Relaxed structures: I-42d AgGaS2(101) on P-4m2 InGaAs2(001) [zincblende (100)]

2 cells of AgGaS2(101) on 4 of InGaAs2(001), with [010] along [110]; the film is strained by +1.8% and −1.0% in the plane and −0.6% along its normal. The learned potential PET-MAD placed the film on the substrate, for up to three pairs of terminations. DFT then relaxed up to 6 Å on each side of the interface, with the rest of the substrate held and the rest of the film rigid, and the same atoms of each slab alone.

The interface (20 Ag, 32 As, 36 Ga, 16 In and 40 S atoms), relaxed in r2SCAN+rVV10:
144
Lattice="4.1287 4.1287 0 -8.2574 8.2574 0 0 0 60.48" pbc="T T F"
As -2.066 3.893 6.75
As 2.06 4.356 6.749
Ga -2.064 6.188 6.718
As -6.194 8.022 6.75
As -2.068 8.484 6.749
Ga -6.193 10.317 6.718
In -0.003 4.122 8.44
In 4.126 4.124 8.437
In -4.131 8.251 8.44
In -0.003 8.253 8.437
As -0.003 2.058 10.058
As -4.132 6.186 10.058
As 0.005 6.189 10.058
As -4.124 10.318 10.058
Ga -2.064 2.064 11.411
Ga 2.064 2.064 11.411
Ga -6.193 6.193 11.411
Ga -2.064 6.193 11.411
As -2.064 4.129 12.774
As 2.064 4.129 12.774
As -6.193 8.257 12.774
As -2.064 8.257 12.774
In 0 0 14.376
In -4.129 4.129 14.376
In 0 4.129 14.376
In -4.129 8.257 14.376
As 0 2.064 15.978
As -4.129 6.193 15.978
As 0 6.193 15.978
As -4.129 10.322 15.978
Ga -2.064 2.064 17.34
Ga 2.064 2.064 17.34
Ga -6.193 6.193 17.34
Ga -2.064 6.193 17.34
As -2.064 4.129 18.703
As 2.064 4.129 18.703
As -6.193 8.257 18.703
As -2.064 8.257 18.703
In 0 0 20.305
In -4.129 4.129 20.305
In 0 4.129 20.305
In -4.129 8.257 20.305
As 0 2.064 21.907
As -4.129 6.193 21.907
As 0 6.193 21.907
As -4.129 10.322 21.907
Ga -2.064 2.064 23.269
Ga 2.064 2.064 23.269
Ga -6.193 6.193 23.269
Ga -2.064 6.193 23.269
As 2.028 4.147 24.621
As -6.163 8.24 24.586
As -2.079 8.249 24.644
As -2.04 4.135 24.662
In -4.114 12.292 26.115
In -0.002 8.231 26.233
In -4.159 8.299 26.248
In 0.018 4.117 26.312
As 0.315 1.921 27.744
As -4.115 6.19 27.829
As -4.457 10.38 27.872
As -0.017 6.236 28.026
Ga -1.834 2.287 28.614
Ga -2.236 10.112 28.552
Ag 1.835 2.925 29.638
Ag -2.608 5.367 29.667
S -1.049 3.534 30.409
Ag -0.547 7.27 30.36
S -2.106 9.395 30.715
Ag -7.262 7.47 31.448
S 2.767 4.157 31.698
S -3.074 6.236 32.03
Ga -1.549 2.321 32.222
Ga -3.397 8.419 32.345
S -5.604 8.95 32.628
S 0.384 6.788 32.735
Ga 2.137 2.772 33.441
Ga -4.061 4.811 33.479
S -0.094 2.858 33.911
S -2.12 9.201 34.077
Ag -6.527 7.566 34.573
Ag -0.377 5.32 34.658
S -2.836 5.282 35.331
S -4.9 11.475 35.331
Ag -0.833 1.555 35.959
Ag -2.897 7.748 35.959
S 0.903 6.002 36.765
S -5.29 8.067 36.765
Ga -3.394 4.109 37.201
Ga -5.459 10.302 37.201
S 0.645 2.452 37.825
S -1.42 8.645 37.825
Ga 0.235 4.607 38.44
Ga -5.958 6.671 38.44
S -1.998 4.775 38.879
S -4.063 10.968 38.879
Ag -0.253 0.971 39.688
Ag -2.317 7.164 39.688
S 1.407 5.167 40.311
S -4.786 7.232 40.311
Ag -2.783 3.505 40.94
Ag -4.847 9.698 40.94
S 1.017 1.76 41.745
S -1.047 7.953 41.745
Ga 0.849 3.995 42.182
Ga -5.345 6.059 42.182
S -1.305 4.402 42.806
S -3.37 10.595 42.806
Ga 0.349 0.364 43.421
Ga -1.715 6.557 43.421
S 2.245 4.661 43.86
S -3.949 6.725 43.86
Ag -2.203 2.921 44.669
Ag -4.268 9.114 44.669
S -0.543 7.118 45.292
S -6.736 9.182 45.292
Ag 1.46 3.391 45.92
Ag -4.733 5.455 45.92
S -0.933 3.71 46.726
S -2.997 9.903 46.726
Ga -1.102 5.945 47.163
Ga -7.295 8.009 47.163
S 2.937 4.288 47.786
S -3.255 6.352 47.786
Ga -1.601 2.314 48.401
Ga -3.666 8.507 48.401
S 0.294 6.611 48.841
S -5.899 8.675 48.841
Ag 2.036 2.816 49.699
Ag -4.157 4.88 49.699
S -0.447 2.861 50.273
S -2.511 9.053 50.273
Ag -0.311 5.31 50.942
Ag -6.504 7.374 50.942
S 3.445 3.63 51.675
S -2.748 5.695 51.675
Ga -1.027 1.753 52.208
Ga -3.091 7.946 52.208
Ga -3.885 4.115 52.76
Ga -5.95 10.308 52.76
S 0.981 6.162 52.954
S -5.212 8.227 52.954
S 0.419 2.479 53.765
S -1.645 8.672 53.765

The strained slab of I-42d AgGaS2(101) alone (20 Ag, 20 Ga and 40 S atoms), relaxed in r2SCAN+rVV10:
80
Lattice="4.1287 4.1287 0 -8.2574 8.2574 0 0 0 38.4" pbc="T T F"
S -1.159 3.186 7.367
S -3.223 9.379 7.367
Ag 1.126 3.538 7.775
Ag -5.067 5.602 7.775
Ag -0.872 5.357 8.603
Ag -7.065 7.421 8.603
S 2.978 4.1 9.124
S -3.215 6.165 9.124
Ga -1.404 2.269 9.385
Ga -3.468 8.462 9.385
S 0.555 6.74 10.086
S -5.638 8.804 10.085
Ga 2.168 2.686 10.749
Ga -4.025 4.751 10.749
S -0.06 2.848 11.172
S -2.125 9.041 11.172
Ag -0.352 5.269 11.951
Ag -6.545 7.333 11.951
S -2.825 5.29 12.605
S -4.89 11.483 12.605
Ag -0.822 1.563 13.234
Ag -2.886 7.756 13.234
S 0.914 6.011 14.039
S -5.279 8.075 14.039
Ga -3.384 4.118 14.476
Ga -5.448 10.311 14.476
S 0.655 2.461 15.1
S -1.409 8.653 15.1
Ga 0.245 4.616 15.715
Ga -5.948 6.68 15.715
S -1.988 4.783 16.154
S -4.052 10.976 16.154
Ag -0.243 0.98 16.963
Ag -2.307 7.173 16.963
S 1.417 5.176 17.586
S -4.776 7.24 17.586
Ag -2.772 3.513 18.214
Ag -4.837 9.706 18.214
S 1.028 1.768 19.02
S -1.036 7.961 19.02
Ga 0.859 4.004 19.456
Ga -5.334 6.068 19.456
S -1.295 4.411 20.08
S -3.359 10.604 20.08
Ga 0.359 0.373 20.695
Ga -1.705 6.566 20.695
S 2.255 4.669 21.134
S -3.938 6.734 21.134
Ag -2.193 2.93 21.943
Ag -4.257 9.123 21.943
S -0.533 7.126 22.566
S -6.726 9.19 22.566
Ag 1.471 3.399 23.195
Ag -4.722 5.463 23.195
S -0.922 3.718 24
S -2.986 9.911 24
Ga -1.091 5.954 24.437
Ga -7.284 8.018 24.437
S 2.948 4.296 25.061
S -3.245 6.361 25.061
Ga -1.591 2.323 25.676
Ga -3.655 8.516 25.676
S 0.305 6.619 26.115
S -5.888 8.684 26.115
Ag 2.047 2.824 26.974
Ag -4.146 4.888 26.974
S -0.436 2.869 27.547
S -2.5 9.062 27.547
Ag -0.301 5.319 28.217
Ag -6.494 7.383 28.217
S 3.455 3.639 28.949
S -2.738 5.703 28.949
Ga -1.016 1.762 29.483
Ga -3.081 7.955 29.483
Ga -3.875 4.124 30.034
Ga -5.939 10.317 30.034
S 0.992 6.171 30.229
S -5.201 8.235 30.229
S 0.43 2.488 31.039
S -1.635 8.681 31.039

The interface (20 Ag, 32 As, 36 Ga, 16 In and 40 S atoms), relaxed in r2SCAN+rVV10:
144
Lattice="4.1287 4.1287 0 -8.2574 8.2574 0 0 0 60.48" pbc="T T F"
In 0 0.005 6.696
In -4.129 4.133 6.696
As 0.001 2.473 6.945
As 0.002 5.793 6.947
As -4.128 6.602 6.945
As -4.127 9.921 6.947
Ga -2.065 2.064 8.396
Ga 2.063 2.063 8.397
Ga -2.065 6.191 8.397
Ga -2.065 10.321 8.396
As -2.076 4.127 9.794
As 2.077 4.128 9.793
As -6.205 8.255 9.794
As -2.051 8.256 9.793
In 0 0 11.391
In -4.129 4.129 11.391
In 0 4.129 11.391
In -4.129 8.257 11.391
As 0 2.064 12.993
As -4.129 6.193 12.993
As 0 6.193 12.993
As -4.129 10.322 12.993
Ga -2.064 2.064 14.356
Ga 2.064 2.064 14.356
Ga -6.193 6.193 14.356
Ga -2.064 6.193 14.356
As -2.064 4.129 15.718
As 2.064 4.129 15.718
As -6.193 8.257 15.718
As -2.064 8.257 15.718
In 0 0 17.32
In -4.129 4.129 17.32
In 0 4.129 17.32
In -4.129 8.257 17.32
As 0 2.064 18.922
As -4.129 6.193 18.922
As 0 6.193 18.922
As -4.129 10.322 18.922
Ga -2.064 2.064 20.285
Ga 2.064 2.064 20.285
Ga -6.193 6.193 20.285
Ga -2.064 6.193 20.285
As -2.064 4.129 21.647
As 2.064 4.129 21.647
As -6.193 8.257 21.647
As -2.064 8.257 21.647
In 0 0 23.249
In -4.129 4.129 23.249
In 0 4.129 23.249
In -4.129 8.257 23.249
As -4.143 6.204 24.844
As -0.044 6.166 24.821
As 0.03 2.07 24.852
As -4.04 10.336 24.863
Ga 2.035 6.218 26.139
Ga -2.108 6.173 26.213
Ga -6.111 10.37 26.182
Ga -6.126 6.25 26.319
As -2.474 4.064 27.532
As 2.185 4.183 27.583
As -1.835 8.193 27.618
As -6.299 8.408 27.656
In -0.173 4.091 28.494
In -4.012 8.602 28.854
Ag -4.208 12.303 29.212
Ag -0.086 7.983 29.484
S -2.949 10.493 30.367
S -0.391 5.105 30.73
Ag -4.709 6.553 31.097
Ag 1.904 4.136 31.157
S -6.081 9.99 31.743
S -3.883 4.214 31.911
Ga -1.621 4.034 32.28
Ga -3.904 10.058 32.355
S -1.28 1.792 32.696
S -3.368 7.853 32.769
Ga 0.798 1.3 33.48
Ga -1.206 7.47 33.476
S -7.308 7.323 33.989
S -1.019 5.295 34.087
Ag 1.471 5.009 34.618
Ag -4.821 7.045 34.671
S 1.274 2.519 35.348
S -0.79 8.712 35.348
Ag -2.453 4.523 35.977
Ag -4.518 10.716 35.977
S 1.995 6.258 36.782
S -4.199 8.323 36.782
Ga 0.101 1.961 37.219
Ga -1.963 8.154 37.219
S -1.556 6 37.843
S -7.749 8.064 37.843
Ga 0.599 5.59 38.458
Ga -5.594 7.654 38.458
S 0.767 3.357 38.897
S -1.297 9.55 38.897
Ag -3.037 5.102 39.706
Ag -5.101 11.295 39.706
S 1.16 6.762 40.329
S -5.033 8.827 40.329
Ag -0.503 2.572 40.958
Ag -2.567 8.766 40.958
S 3.945 4.308 41.763
S -2.248 6.373 41.763
Ga -0.013 6.204 42.2
Ga -6.206 8.268 42.2
S 0.394 4.05 42.823
S -5.799 6.114 42.823
Ga 2.549 3.64 43.438
Ga -3.644 5.704 43.438
S 0.653 7.6 43.878
S -5.54 9.664 43.878
Ag -1.087 3.152 44.687
Ag -3.151 9.345 44.687
S 3.11 4.812 45.31
S -3.083 6.876 45.31
Ag -0.617 6.815 45.938
Ag -6.81 8.88 45.938
S -0.298 4.423 46.744
S -2.363 10.616 46.744
Ga 1.937 4.254 47.18
Ga -4.256 6.318 47.18
S -3.849 4.164 47.804
S -5.913 10.357 47.804
Ga -1.693 3.754 48.419
Ga -3.758 9.947 48.419
S 2.603 5.65 48.858
S -3.59 7.714 48.858
Ag 0.872 1.198 49.717
Ag -1.192 7.391 49.717
S -1.147 4.909 50.291
S -3.212 11.102 50.291
Ag 1.302 5.044 50.96
Ag -4.891 7.108 50.96
S 1.687 2.607 51.692
S -4.506 4.671 51.692
Ga -2.255 4.328 52.226
Ga -4.319 10.521 52.226
Ga 0.107 1.47 52.778
Ga -1.957 7.663 52.778
S -1.974 2.208 52.972
S -4.038 8.401 52.972
S -1.528 5.774 53.783
S -7.721 7.839 53.783

The interface (20 Ag, 32 As, 36 Ga, 16 In and 40 S atoms), relaxed in r2SCAN+rVV10:
144
Lattice="4.1287 4.1287 0 -8.2574 8.2574 0 0 0 60.48" pbc="T T F"
As -2.066 3.893 6.919
As 2.06 4.356 6.918
Ga -2.064 6.188 6.887
As -6.194 8.022 6.919
As -2.068 8.484 6.918
Ga -6.193 10.317 6.887
In -0.003 4.122 8.609
In 4.126 4.124 8.606
In -4.131 8.251 8.609
In -0.003 8.253 8.606
As -0.003 2.058 10.227
As -4.132 6.186 10.227
As 0.005 6.189 10.227
As -4.124 10.318 10.227
Ga -2.064 2.064 11.581
Ga 2.064 2.064 11.581
Ga -6.193 6.193 11.581
Ga -2.064 6.193 11.581
As -2.064 4.129 12.943
As 2.064 4.129 12.943
As -6.193 8.257 12.943
As -2.064 8.257 12.943
In 0 0 14.545
In -4.129 4.129 14.545
In 0 4.129 14.545
In -4.129 8.257 14.545
As 0 2.064 16.147
As -4.129 6.193 16.147
As 0 6.193 16.147
As -4.129 10.322 16.147
Ga -2.064 2.064 17.51
Ga 2.064 2.064 17.51
Ga -6.193 6.193 17.51
Ga -2.064 6.193 17.51
As -2.064 4.129 18.872
As 2.064 4.129 18.872
As -6.193 8.257 18.872
As -2.064 8.257 18.872
In 0 0 20.474
In -4.129 4.129 20.474
In 0 4.129 20.474
In -4.129 8.257 20.474
As 0 2.064 22.076
As -4.129 6.193 22.076
As 0 6.193 22.076
As -4.129 10.322 22.076
Ga -2.064 2.064 23.439
Ga 2.064 2.064 23.439
Ga -6.193 6.193 23.439
Ga -2.064 6.193 23.439
As 2.033 4.157 24.723
As -6.205 8.222 24.816
As -2.027 8.245 24.805
As -2.019 4.147 24.857
In 4.025 4.123 26.349
In -4.101 4.124 26.436
In 0.097 4.244 26.441
In -4.084 8.281 26.39
As 0.204 2.102 27.841
As -4.455 10.291 27.923
As -4.555 6.196 27.971
As 0.203 6.288 28.139
Ga -6.663 6.896 29.148
Ga -1.718 2.124 29.223
Ga -6.337 9.308 29.305
S -3.445 6.463 29.953
S 2.736 4.277 30.139
Ga -1.179 6.012 30.108
S -1.028 3.836 30.883
S -2.765 9.957 31.117
Ga 1.228 3.538 31.556
Ga -4.811 5.39 31.615
S -6.693 9.592 31.645
S -0.405 7.26 31.865
Ag -4.549 9.091 32.826
Ag -2.207 2.869 32.965
S -4.165 6.61 33.434
S 1.948 4.556 33.457
Ag -7.809 8.667 33.805
Ag -1.69 6.648 33.96
S -3.524 10.385 34.815
S -1.45 4.248 34.881
Ga 0.778 3.998 35.277
Ga -5.415 6.062 35.277
S 1.185 1.844 35.901
S -0.879 8.037 35.901
Ga -2.853 3.498 36.516
Ga -4.917 9.691 36.516
S 1.443 5.394 36.956
S -4.75 7.458 36.956
Ag -0.296 0.946 37.765
Ag -2.36 7.139 37.765
S -2.293 4.671 38.388
S -4.357 10.864 38.388
Ag 0.173 4.61 39.016
Ag -6.019 6.674 39.016
S 0.492 2.217 39.822
S -1.572 8.41 39.822
Ga -3.465 4.112 40.258
Ga -5.529 10.305 40.258
S 1.071 6.087 40.882
S -5.122 8.151 40.882
Ga -0.903 1.548 41.497
Ga -2.967 7.741 41.497
S 3.394 3.444 41.936
S -2.799 5.508 41.936
Ag -0.41 5.189 42.745
Ag -6.603 7.253 42.745
S -0.343 2.72 43.368
S -2.407 8.913 43.368
Ag 2.124 2.659 43.997
Ag -4.069 4.724 43.997
S 0.378 6.46 44.802
S -5.815 8.524 44.802
Ga -1.515 2.162 45.239
Ga -3.579 8.355 45.239
S 3.021 4.137 45.863
S -3.172 6.201 45.863
Ga -1.017 5.791 46.478
Ga -7.21 7.855 46.478
S -0.849 3.558 46.917
S -2.914 9.751 46.917
Ag 1.54 3.239 47.726
Ag -4.653 5.303 47.726
S -0.457 6.963 48.349
S -6.65 9.028 48.349
Ag -2.117 2.812 49.002
Ag -4.181 9.005 49.002
S 2.303 4.527 49.781
S -3.89 6.591 49.781
Ga -1.659 6.428 50.202
Ga -7.852 8.492 50.202
S -1.209 4.286 50.867
S -3.274 10.479 50.867
Ga 0.956 3.941 51.57
Ga -5.237 6.005 51.57
S 1.222 1.646 51.832
S -0.843 7.839 51.832
Ag -2.632 2.871 52.329
Ag -4.697 9.064 52.329
Ag -0.64 1.036 53.143
Ag -2.704 7.229 53.143
S 1.211 4.849 53.595
S -4.982 6.913 53.595

The strained slab of I-42d AgGaS2(101) alone (20 Ag, 20 Ga and 40 S atoms), relaxed in r2SCAN+rVV10:
80
Lattice="4.1287 4.1287 0 -8.2574 8.2574 0 0 0 38.4" pbc="T T F"
S 2.812 4.171 7.361
S -3.382 6.236 7.361
S -0.756 3.722 8.171
S -2.82 9.914 8.171
Ga -1.495 5.804 8.364
Ga -7.687 7.867 8.364
Ga 1.365 3.44 8.913
Ga -4.828 5.503 8.912
S -0.352 7.382 9.442
S -6.545 9.447 9.442
Ag -2.038 2.866 10.191
Ag -4.103 9.059 10.191
S 1.936 4.546 10.853
S -4.256 6.61 10.851
Ag 0.293 0.398 11.412
Ag -1.772 6.591 11.412
S -1.455 4.19 12.281
S -3.52 10.383 12.281
Ga 0.777 4.003 12.722
Ga -5.416 6.067 12.722
S 1.184 1.849 13.346
S -0.881 8.042 13.346
Ga -2.854 3.503 13.961
Ga -4.919 9.696 13.961
S 1.442 5.399 14.4
S -4.751 7.463 14.4
Ag -0.297 0.951 15.209
Ag -2.362 7.144 15.209
S -2.294 4.676 15.832
S -4.358 10.869 15.832
Ag 0.172 4.615 16.46
Ag -6.021 6.679 16.46
S 0.491 2.222 17.266
S -1.573 8.415 17.266
Ga -3.466 4.117 17.703
Ga -5.53 10.31 17.703
S 1.069 6.092 18.326
S -5.124 8.156 18.326
Ga -0.904 1.553 18.942
Ga -2.968 7.746 18.942
S 3.392 3.449 19.381
S -2.801 5.513 19.381
Ag -0.411 5.194 20.19
Ag -6.604 7.258 20.19
S -0.344 2.725 20.813
S -2.408 8.918 20.813
Ag 2.122 2.665 21.441
Ag -4.071 4.729 21.441
S 0.377 6.465 22.247
S -5.816 8.529 22.247
Ga -1.516 2.167 22.683
Ga -3.58 8.36 22.683
S 3.02 4.142 23.307
S -3.173 6.206 23.307
Ga -1.018 5.796 23.922
Ga -7.211 7.86 23.922
S -0.851 3.563 24.361
S -2.915 9.756 24.361
Ag 1.539 3.244 25.17
Ag -4.654 5.308 25.17
S -0.458 6.968 25.793
S -6.651 9.033 25.793
Ag -2.118 2.817 26.446
Ag -4.182 9.011 26.446
S 2.301 4.532 27.226
S -3.892 6.596 27.226
Ga -1.66 6.433 27.647
Ga -7.853 8.497 27.647
S -1.211 4.291 28.311
S -3.275 10.484 28.311
Ga 0.955 3.946 29.014
Ga -5.238 6.01 29.014
S 1.221 1.651 29.277
S -0.844 7.844 29.277
Ag -2.634 2.876 29.773
Ag -4.698 9.069 29.773
Ag -0.641 1.041 30.587
Ag -2.705 7.234 30.587
S 1.209 4.854 31.039
S -4.984 6.918 31.039
